Relaxed structures: F-43m YPtSb(110) on P-3m1 HfS2(0001)

3 cells of YPtSb(110) on 8 of HfS2(0001), with [001] along [1-100]; the film is strained by +4.2% and −4.2% in the plane and +0.5% along its normal. The learned potential PET-MAD placed the film on the substrate, for up to three pairs of terminations. DFT then relaxed up to 6 Å on each side of the interface, with the rest of the substrate held and the rest of the film rigid, and the same atoms of each slab alone.

The interface (32 Hf, 30 Pt, 64 S, 30 Sb and 30 Y atoms), relaxed in r2SCAN+rVV10:
186
Lattice="0 6.287 0 -14.5193 0 0 0 0 57.6" pbc="T T F"
S -12.706 1.04 6.742
S -9.076 1.04 6.742
S -5.446 1.04 6.742
S -1.817 1.04 6.742
S -10.891 4.183 6.742
S -7.261 4.183 6.742
S -3.632 4.183 6.742
S -0.002 4.183 6.742
Hf -12.71 3.13 8.178
Hf -9.08 3.13 8.178
Hf -5.45 3.13 8.178
Hf -1.82 3.13 8.178
Hf -10.895 6.273 8.178
Hf -7.265 6.273 8.178
Hf -3.635 6.273 8.178
Hf -0.005 6.273 8.178
S -10.893 2.088 9.612
S -7.263 2.088 9.612
S -3.633 2.088 9.612
S -0.003 2.088 9.612
S -12.708 5.232 9.612
S -9.078 5.232 9.612
S -5.448 5.232 9.612
S -1.818 5.232 9.612
S -12.704 1.048 12.623
S -9.075 1.048 12.623
S -5.445 1.048 12.623
S -1.815 1.048 12.623
S -10.89 4.191 12.623
S -7.26 4.191 12.623
S -3.63 4.191 12.623
S 0 4.191 12.623
Hf -10.89 0 14.059
Hf -7.26 0 14.059
Hf -3.63 0 14.059
Hf 0 0 14.059
Hf -12.704 3.143 14.059
Hf -9.075 3.143 14.059
Hf -5.445 3.143 14.059
Hf -1.815 3.143 14.059
S -10.89 2.096 15.495
S -7.26 2.096 15.495
S -3.63 2.096 15.495
S 0 2.096 15.495
S -12.704 5.239 15.495
S -9.075 5.239 15.495
S -5.445 5.239 15.495
S -1.815 5.239 15.495
S -12.704 1.048 18.508
S -9.075 1.048 18.508
S -5.445 1.048 18.508
S -1.815 1.048 18.508
S -10.89 4.191 18.508
S -7.26 4.191 18.508
S -3.63 4.191 18.508
S 0 4.191 18.508
Hf -10.89 0 19.944
Hf -7.26 0 19.944
Hf -3.63 0 19.944
Hf 0 0 19.944
Hf -12.704 3.143 19.944
Hf -9.075 3.143 19.944
Hf -5.445 3.143 19.944
Hf -1.815 3.143 19.944
S -10.89 2.096 21.38
S -7.26 2.096 21.38
S -3.63 2.096 21.38
S 0 2.096 21.38
S -12.704 5.239 21.38
S -9.075 5.239 21.38
S -5.445 5.239 21.38
S -1.815 5.239 21.38
S -12.674 1.014 24.324
S -10.828 4.222 24.29
S -7.193 4.181 24.346
S -3.643 4.189 24.346
S 0 4.223 24.283
S -9.027 1.003 24.366
S -5.415 1.028 24.436
S -1.809 1.004 24.359
Hf -12.675 3.167 25.631
Hf -9.011 3.133 25.719
Hf -1.819 3.136 25.708
Hf -5.418 3.139 25.827
Hf -14.49 6.264 25.764
Hf -10.865 6.266 25.77
Hf -7.237 6.26 25.826
Hf -3.591 6.262 25.826
S -14.46 2.133 27.152
S -10.897 2.135 27.173
S -12.68 5.175 27.249
S -7.282 2.123 27.35
S -9.047 5.18 27.27
S -1.78 5.174 27.271
S -5.418 5.251 27.294
S -3.536 2.125 27.35
Y -10.169 3.697 29.535
Y -0.511 3.717 29.514
Y -5.341 3.631 29.601
Pt -7.783 2.057 29.858
Pt -2.898 2.051 29.866
Sb -10.199 0.536 30.002
Sb -0.482 0.545 29.985
Pt -12.601 1.971 30.032
Sb -5.339 0.525 30.092
Y -7.768 0.36 32.115
Y -2.907 0.362 32.114
Sb -7.767 3.539 32.084
Sb -2.908 3.542 32.081
Sb -12.599 3.567 32.109
Pt -10.17 5.049 32.138
Pt -0.507 5.051 32.132
Y -12.6 0.345 32.154
Pt -5.338 5.029 32.156
Sb -10.178 0.355 34.453
Sb -5.338 0.355 34.453
Sb -0.498 0.355 34.453
Pt -12.598 1.934 34.454
Pt -7.758 1.934 34.454
Pt -2.918 1.934 34.454
Y -10.178 3.474 34.453
Y -5.338 3.474 34.453
Y -0.498 3.474 34.453
Y -12.598 0.331 36.786
Y -7.758 0.331 36.786
Y -2.918 0.331 36.786
Sb -12.598 3.499 36.786
Sb -7.758 3.499 36.786
Sb -2.918 3.499 36.786
Pt -10.178 5.078 36.787
Pt -5.338 5.078 36.787
Pt -0.498 5.078 36.787
Sb -10.178 0.355 39.119
Sb -5.338 0.355 39.119
Sb -0.498 0.355 39.119
Pt -12.598 1.934 39.12
Pt -7.758 1.934 39.12
Pt -2.918 1.934 39.12
Y -10.178 3.474 39.119
Y -5.338 3.474 39.119
Y -0.498 3.474 39.119
Y -12.598 0.331 41.452
Y -7.758 0.331 41.452
Y -2.918 0.331 41.452
Sb -12.598 3.499 41.452
Sb -7.758 3.499 41.452
Sb -2.918 3.499 41.452
Pt -10.178 5.078 41.452
Pt -5.338 5.078 41.452
Pt -0.498 5.078 41.452
Sb -10.178 0.355 43.785
Sb -5.338 0.355 43.785
Sb -0.498 0.355 43.785
Pt -12.598 1.934 43.785
Pt -7.758 1.934 43.785
Pt -2.918 1.934 43.785
Y -10.178 3.474 43.785
Y -5.338 3.474 43.785
Y -0.498 3.474 43.785
Y -12.598 0.331 46.118
Y -7.758 0.331 46.118
Y -2.918 0.331 46.118
Sb -12.598 3.499 46.118
Sb -7.758 3.499 46.118
Sb -2.918 3.499 46.118
Pt -10.178 5.078 46.118
Pt -5.338 5.078 46.118
Pt -0.498 5.078 46.118
Sb -10.178 0.358 48.443
Sb -5.338 0.358 48.443
Sb -0.498 0.358 48.443
Y -10.179 3.454 48.442
Y -5.339 3.454 48.442
Y -0.499 3.454 48.442
Pt -12.602 1.894 48.455
Pt -7.762 1.894 48.455
Pt -2.922 1.894 48.455
Pt -10.175 4.989 50.614
Pt -5.335 4.989 50.614
Pt -0.495 4.989 50.614
Y -12.595 0.325 50.755
Y -7.755 0.325 50.755
Y -2.915 0.325 50.755
Sb -12.599 3.481 50.877
Sb -7.759 3.481 50.877
Sb -2.919 3.481 50.877

The strained slab of F-43m YPtSb(110) alone (30 Pt, 30 Sb and 30 Y atoms), relaxed in r2SCAN+rVV10:
90
Lattice="0 6.287 0 -14.5193 0 0 0 0 34.56" pbc="T T F"
Sb -10.165 0.327 6.656
Sb -5.325 0.327 6.656
Sb -0.485 0.327 6.656
Y -10.165 3.479 6.842
Y -5.325 3.479 6.842
Y -0.485 3.479 6.842
Pt -12.585 1.931 6.984
Pt -7.745 1.931 6.984
Pt -2.906 1.931 6.985
Y -12.584 0.355 9.107
Y -7.744 0.355 9.107
Y -2.904 0.355 9.107
Sb -12.584 3.55 9.116
Sb -7.744 3.55 9.116
Sb -2.905 3.55 9.116
Pt -10.164 5.05 9.142
Pt -5.325 5.05 9.142
Pt -0.485 5.05 9.142
Sb -10.164 0.378 11.45
Sb -5.324 0.378 11.45
Sb -0.484 0.378 11.45
Pt -12.584 1.957 11.45
Pt -7.744 1.957 11.45
Pt -2.904 1.957 11.45
Y -10.164 3.497 11.45
Y -5.324 3.497 11.45
Y -0.485 3.497 11.45
Y -12.584 0.353 13.783
Y -7.744 0.353 13.783
Y -2.905 0.353 13.783
Sb -12.584 3.521 13.783
Sb -7.744 3.521 13.783
Sb -2.904 3.521 13.783
Pt -10.164 5.1 13.783
Pt -5.324 5.1 13.783
Pt -0.484 5.1 13.783
Sb -10.164 0.378 16.116
Sb -5.324 0.378 16.116
Sb -0.484 0.378 16.116
Pt -12.584 1.957 16.116
Pt -7.744 1.957 16.116
Pt -2.904 1.957 16.116
Y -10.164 3.497 16.116
Y -5.324 3.497 16.116
Y -0.485 3.497 16.116
Y -12.584 0.353 18.449
Y -7.744 0.353 18.449
Y -2.905 0.353 18.449
Sb -12.584 3.521 18.449
Sb -7.744 3.521 18.449
Sb -2.904 3.521 18.449
Pt -10.164 5.1 18.449
Pt -5.324 5.1 18.449
Pt -0.484 5.1 18.449
Sb -10.164 0.378 20.782
Sb -5.324 0.378 20.782
Sb -0.484 0.378 20.782
Pt -12.584 1.957 20.782
Pt -7.744 1.957 20.782
Pt -2.904 1.957 20.782
Y -10.164 3.497 20.782
Y -5.324 3.497 20.782
Y -0.485 3.497 20.782
Y -12.584 0.353 23.115
Y -7.744 0.353 23.115
Y -2.905 0.353 23.115
Sb -12.584 3.521 23.115
Sb -7.744 3.521 23.115
Sb -2.904 3.521 23.115
Pt -10.164 5.1 23.115
Pt -5.324 5.1 23.115
Pt -0.484 5.1 23.115
Sb -10.164 0.38 25.439
Sb -5.325 0.38 25.439
Sb -0.485 0.38 25.439
Y -10.165 3.477 25.439
Y -5.326 3.477 25.439
Y -0.486 3.477 25.439
Pt -12.588 1.916 25.452
Pt -7.748 1.916 25.452
Pt -2.908 1.916 25.452
Pt -10.161 5.012 27.61
Pt -5.322 5.012 27.61
Pt -0.482 5.012 27.61
Y -12.581 0.347 27.752
Y -7.741 0.347 27.752
Y -2.901 0.347 27.752
Sb -12.585 3.504 27.874
Sb -7.745 3.504 27.874
Sb -2.906 3.504 27.874
